Relaxed structures: P42/mnm MgF2(100) on Cmcm La3TaO7(001)

6 cells of MgF2(100) on 2 of La3TaO7(001), with [01-2] along [010]; the film is strained by +4.0% and −2.9% in the plane and +0.0% along its normal. The learned potential PET-MAD placed the film on the substrate, for up to three pairs of terminations. DFT then relaxed up to 6 Å on each side of the interface, with the rest of the substrate held and the rest of the film rigid, and the same atoms of each slab alone.

The strained slab of P42/mnm MgF2(100) alone (96 F and 48 Mg atoms), relaxed in r2SCAN+rVV10:
144
Lattice="-4.2081 6.2433 0 -9.2628 -6.2433 0 0 0 32" pbc="T T F"
F -8.444 -2.928 6.973
F -12.793 0.194 6.973
F -8.303 0.194 6.973
F -3.813 0.194 6.973
F -8.162 3.315 6.973
F -3.672 3.315 6.973
Mg -7.893 -4.512 7.899
Mg -12.242 -1.391 7.899
Mg -7.752 -1.391 7.899
Mg -3.261 -1.391 7.899
Mg -7.611 1.731 7.899
Mg -3.12 1.731 7.899
F -11.243 -2.969 8.737
F -6.753 -2.969 8.737
F -11.102 0.153 8.737
F -6.612 0.153 8.737
F -2.121 0.153 8.737
F -6.47 3.275 8.737
F -9.126 -4.535 9.391
F -8.985 -1.414 9.391
F -4.494 -1.414 9.391
F -8.844 1.708 9.391
F -4.353 1.708 9.391
F -4.212 4.829 9.391
Mg -9.997 -2.953 10.242
Mg -5.507 -2.953 10.242
Mg -9.856 0.169 10.242
Mg -5.365 0.169 10.242
Mg -0.875 0.169 10.242
Mg -5.224 3.291 10.242
F -10.843 -1.372 11.117
F -6.353 -1.372 11.117
F -10.702 1.75 11.117
F -6.212 1.75 11.117
F -1.722 1.75 11.117
F -6.071 4.872 11.117
F -8.668 -2.934 11.681
F -13.017 0.188 11.681
F -8.527 0.188 11.681
F -4.036 0.188 11.681
F -8.385 3.309 11.681
F -3.895 3.309 11.681
Mg -7.827 -4.513 12.559
Mg -12.176 -1.391 12.559
Mg -7.686 -1.391 12.559
Mg -3.195 -1.391 12.559
Mg -7.545 1.73 12.559
Mg -3.054 1.73 12.559
F -11.359 -2.968 13.451
F -6.868 -2.968 13.451
F -11.218 0.153 13.451
F -6.727 0.153 13.451
F -2.237 0.153 13.451
F -6.586 3.275 13.451
F -9.184 -4.528 13.96
F -9.043 -1.407 13.96
F -4.553 -1.407 13.96
F -8.902 1.715 13.96
F -4.412 1.715 13.96
F -4.271 4.837 13.96
Mg -10.001 -2.952 14.852
Mg -5.511 -2.952 14.852
Mg -9.86 0.17 14.852
Mg -5.37 0.17 14.852
Mg -0.88 0.17 14.852
Mg -5.229 3.292 14.852
F -10.82 -1.374 15.743
F -6.33 -1.374 15.743
F -10.679 1.747 15.743
F -6.189 1.747 15.743
F -1.698 1.747 15.743
F -6.048 4.869 15.743
F -8.643 -2.937 16.253
F -12.992 0.185 16.253
F -8.502 0.185 16.253
F -4.012 0.185 16.253
F -8.361 3.306 16.253
F -3.871 3.306 16.253
Mg -7.827 -4.513 17.146
Mg -12.176 -1.391 17.146
Mg -7.686 -1.391 17.146
Mg -3.195 -1.391 17.146
Mg -7.545 1.73 17.146
Mg -3.054 1.73 17.146
F -11.359 -2.968 18.038
F -6.868 -2.968 18.038
F -11.218 0.153 18.038
F -6.727 0.153 18.038
F -2.237 0.153 18.038
F -6.586 3.275 18.038
F -9.184 -4.528 18.547
F -9.043 -1.407 18.547
F -4.553 -1.407 18.547
F -8.902 1.715 18.547
F -4.412 1.715 18.547
F -4.271 4.837 18.547
Mg -10.001 -2.952 19.439
Mg -5.511 -2.952 19.439
Mg -9.86 0.17 19.439
Mg -5.37 0.17 19.439
Mg -0.88 0.17 19.439
Mg -5.229 3.292 19.439
F -10.84 -1.372 20.319
F -6.349 -1.372 20.319
F -10.698 1.749 20.319
F -6.208 1.749 20.319
F -1.718 1.749 20.319
F -6.067 4.871 20.319
F -8.671 -2.932 20.878
F -13.02 0.19 20.878
F -8.53 0.19 20.878
F -4.04 0.19 20.878
F -8.389 3.311 20.878
F -3.899 3.311 20.878
Mg -7.825 -4.513 21.75
Mg -12.174 -1.392 21.75
Mg -7.684 -1.392 21.75
Mg -3.194 -1.392 21.75
Mg -7.543 1.73 21.75
Mg -3.053 1.73 21.75
F -11.302 -2.972 22.607
F -6.811 -2.972 22.607
F -11.161 0.149 22.607
F -6.67 0.149 22.607
F -2.18 0.149 22.607
F -6.529 3.271 22.607
F -9.07 -4.529 23.259
F -8.929 -1.407 23.259
F -4.439 -1.407 23.259
F -8.788 1.715 23.259
F -4.298 1.715 23.259
F -4.157 4.836 23.259
Mg -10.066 -2.947 24.098
Mg -5.576 -2.948 24.098
Mg -9.925 0.174 24.098
Mg -5.434 0.174 24.098
Mg -0.944 0.174 24.098
Mg -5.293 3.296 24.098
F -10.601 -1.363 25.044
F -6.111 -1.363 25.044
F -10.46 1.758 25.044
F -5.97 1.758 25.044
F -1.479 1.758 25.044
F -5.829 4.88 25.044

The interface (96 F, 30 La, 48 Mg, 70 O and 10 Ta atoms), relaxed in r2SCAN+rVV10:
254
Lattice="-4.2081 6.2433 0 -9.2628 -6.2433 0 0 0 51.2" pbc="T T F"
O -9.532 -3.408 6.511
O -9.265 1.31 6.5
O -2.53 1.31 6.5
O -7.004 2.835 6.511
La -13.352 -0.172 6.802
La -6.617 -0.172 6.802
O -6.568 -2.549 6.928
O -11.167 -1.118 6.935
O -4.432 -1.118 6.935
Ta -8.837 3.112 6.913
Ta -2.101 3.112 6.913
O -4.041 3.694 6.928
La -8.291 -3.019 8.524
La -10.086 0.312 8.523
La -3.351 0.312 8.523
La -5.764 3.225 8.524
O -8.174 -5.349 8.6
O -7.965 -0.669 8.595
O -1.229 -0.669 8.595
O -5.647 0.894 8.6
O -8.587 2.718 8.72
O -1.851 2.718 8.72
O -6.55 -2.727 10.366
O -11.006 -1.199 10.361
O -4.271 -1.199 10.361
O -4.023 3.517 10.366
La -6.71 -0.038 10.611
La -4.183 6.205 10.611
Ta -8.818 3.091 10.665
Ta -2.082 3.091 10.665
O -9.42 -3.518 10.863
O -9.203 1.169 10.869
O -2.468 1.169 10.869
O -6.893 2.725 10.863
La -7.574 -3.288 12.551
O -4.904 -2.717 12.551
O -7.83 -0.97 12.551
La -10.108 -0.456 12.551
La -3.373 -0.456 12.551
O -12.161 0.651 12.551
O -5.425 0.651 12.551
La -5.047 2.955 12.551
O -2.377 3.527 12.551
O -5.303 5.273 12.551
O -9.432 -3.503 14.222
O -9.212 1.186 14.222
O -2.477 1.186 14.222
O -6.905 2.741 14.222
Ta -4.631 -3.122 14.488
La -6.736 0 14.488
La 0 0 14.488
Ta -2.104 3.122 14.488
O -6.566 -2.741 14.755
O -10.994 -1.186 14.755
O -4.259 -1.185 14.755
O -4.039 3.503 14.755
O -8.168 -5.273 16.425
La -8.424 -2.955 16.425
O -8.046 -0.651 16.425
O -1.31 -0.651 16.425
La -10.098 0.456 16.425
La -3.362 0.456 16.425
O -5.641 0.97 16.425
O -8.567 2.717 16.425
O -1.831 2.717 16.425
La -5.897 3.288 16.425
O -6.566 -2.741 18.096
O -10.994 -1.186 18.096
O -4.259 -1.185 18.096
O -4.039 3.503 18.096
Ta -4.631 -3.122 18.363
La -6.736 0 18.363
La 0 0 18.363
Ta -2.104 3.122 18.363
O -9.432 -3.503 18.63
O -9.212 1.186 18.63
O -2.477 1.186 18.63
O -6.905 2.741 18.63
La -7.555 -3.301 20.282
O -4.974 -2.711 20.287
O -11.652 -2.62 20.277
O -7.83 -0.984 20.31
La -10.102 -0.476 20.301
La -3.373 -0.547 20.304
O -12.162 0.642 20.306
O -5.457 0.592 20.34
La -4.992 2.891 20.297
O -5.267 5.273 20.321
O -2.704 1.322 21.793
O -6.944 3.023 21.812
O -9.48 -3.4 21.893
O -9.288 1.207 21.944
La -4.172 6.074 22.188
La -6.631 -0.143 22.26
Ta -8.845 3.11 22.277
Ta -2.139 3.159 22.264
O -4.376 -1.149 22.527
O -4.079 3.636 22.477
O -6.62 -2.725 22.595
O -11.051 -1.096 22.637
O -5.489 1.156 23.729
O -1.482 -0.731 23.827
La -3.289 0.591 23.986
La -6.028 3.28 24.04
La -8.657 -2.916 24.101
O -8.4 2.562 24.062
O -1.869 2.575 24.056
La -10.031 0.695 24.225
O -8.4 -0.804 24.901
O -7.78 -4.675 25.201
F -4.319 0.557 26.316
F -4.633 3.514 26.332
F -9.613 -2.716 26.441
F -4.756 -2.431 26.423
F -0.731 0.351 26.591
F -9.581 0.756 26.651
Mg -8.748 -4.392 27.005
Mg -8.63 -1.026 26.983
Mg -3.966 5.147 27.319
Mg -8.542 2.187 27.386
Mg -4.09 -1.008 27.483
Mg -3.888 2.081 27.468
F -7.605 -2.554 27.942
F -12.059 0.365 28.046
F -7.456 0.609 27.965
F -2.882 3.635 28.095
F -7.335 3.647 28.189
F -3.084 0.491 28.338
F -9.965 -4.22 28.731
F -9.815 -1.048 28.683
F -5.437 -1.033 28.801
F -5.268 2.065 28.782
F -9.737 2.118 28.865
F -5.116 5.103 28.851
Mg -10.783 -2.594 29.539
Mg -6.517 -2.591 29.589
Mg -10.752 0.495 29.551
Mg -6.327 0.526 29.607
Mg -1.694 0.537 29.656
Mg -6.132 3.63 29.71
F -7.453 -4.171 30.441
F -11.733 -1.047 30.451
F -7.308 -0.998 30.463
F -2.748 -1.018 30.538
F -7.142 2.094 30.489
F -2.593 2.133 30.479
F -9.545 -2.58 31.045
F -9.447 0.533 31.05
F -4.958 0.545 31.045
F -5.117 -2.571 31.052
F -0.434 0.531 31.091
F -4.805 3.645 31.098
Mg -8.73 -4.165 31.936
Mg -8.589 -1.043 31.936
Mg -4.099 -1.043 31.936
Mg -8.448 2.079 31.936
Mg -3.958 2.079 31.936
Mg -3.817 5.2 31.936
F -7.772 -2.62 32.828
F -12.121 0.502 32.828
F -7.631 0.502 32.828
F -3.141 0.502 32.828
F -7.49 3.624 32.828
F -3 3.624 32.828
F -10.088 -4.18 33.337
F -9.947 -1.058 33.337
F -5.457 -1.058 33.337
F -9.806 2.064 33.337
F -5.315 2.064 33.337
F -5.174 5.185 33.337
Mg -10.905 -2.603 34.229
Mg -6.415 -2.603 34.229
Mg -10.764 0.518 34.229
Mg -6.274 0.518 34.229
Mg -1.783 0.518 34.229
Mg -6.133 3.64 34.229
F -7.375 -4.148 35.12
F -11.724 -1.026 35.12
F -7.234 -1.026 35.12
F -2.743 -1.026 35.12
F -7.093 2.096 35.12
F -2.602 2.096 35.12
F -9.547 -2.588 35.629
F -5.056 -2.588 35.629
F -9.406 0.533 35.629
F -4.915 0.533 35.629
F -0.425 0.533 35.629
F -4.774 3.655 35.629
Mg -8.73 -4.165 36.522
Mg -8.589 -1.043 36.522
Mg -4.099 -1.043 36.522
Mg -8.448 2.079 36.522
Mg -3.958 2.079 36.522
Mg -3.817 5.2 36.522
F -7.772 -2.62 37.414
F -12.121 0.502 37.414
F -7.631 0.502 37.414
F -3.141 0.502 37.414
F -7.49 3.624 37.414
F -3 3.624 37.414
F -10.088 -4.18 37.923
F -9.947 -1.058 37.923
F -5.457 -1.058 37.923
F -9.806 2.064 37.923
F -5.315 2.064 37.923
F -5.174 5.185 37.923
Mg -10.905 -2.603 38.815
Mg -6.415 -2.603 38.815
Mg -10.764 0.518 38.815
Mg -6.274 0.518 38.815
Mg -1.783 0.518 38.815
Mg -6.133 3.64 38.815
F -7.394 -4.146 39.696
F -11.743 -1.024 39.696
F -7.253 -1.024 39.696
F -2.763 -1.024 39.696
F -7.112 2.098 39.696
F -2.622 2.098 39.696
F -9.575 -2.584 40.255
F -5.085 -2.584 40.255
F -9.434 0.538 40.255
F -4.944 0.538 40.255
F -0.453 0.538 40.255
F -4.802 3.66 40.255
Mg -8.729 -4.165 41.126
Mg -8.588 -1.043 41.126
Mg -4.098 -1.043 41.126
Mg -8.447 2.078 41.126
Mg -3.956 2.078 41.126
Mg -3.815 5.2 41.126
F -7.715 -2.624 41.983
F -12.064 0.498 41.983
F -7.574 0.498 41.983
F -3.084 0.498 41.983
F -7.433 3.619 41.983
F -2.942 3.619 41.983
F -9.974 -4.18 42.636
F -9.833 -1.058 42.636
F -5.342 -1.058 42.636
F -9.692 2.063 42.636
F -5.201 2.063 42.636
F -5.06 5.185 42.636
Mg -10.97 -2.599 43.474
Mg -6.479 -2.599 43.474
Mg -10.829 0.523 43.474
Mg -6.338 0.523 43.474
Mg -1.848 0.523 43.474
Mg -6.197 3.644 43.474
F -7.155 -4.137 44.421
F -11.505 -1.015 44.421
F -7.014 -1.015 44.421
F -2.524 -1.015 44.421
F -6.873 2.107 44.421
F -2.383 2.107 44.421
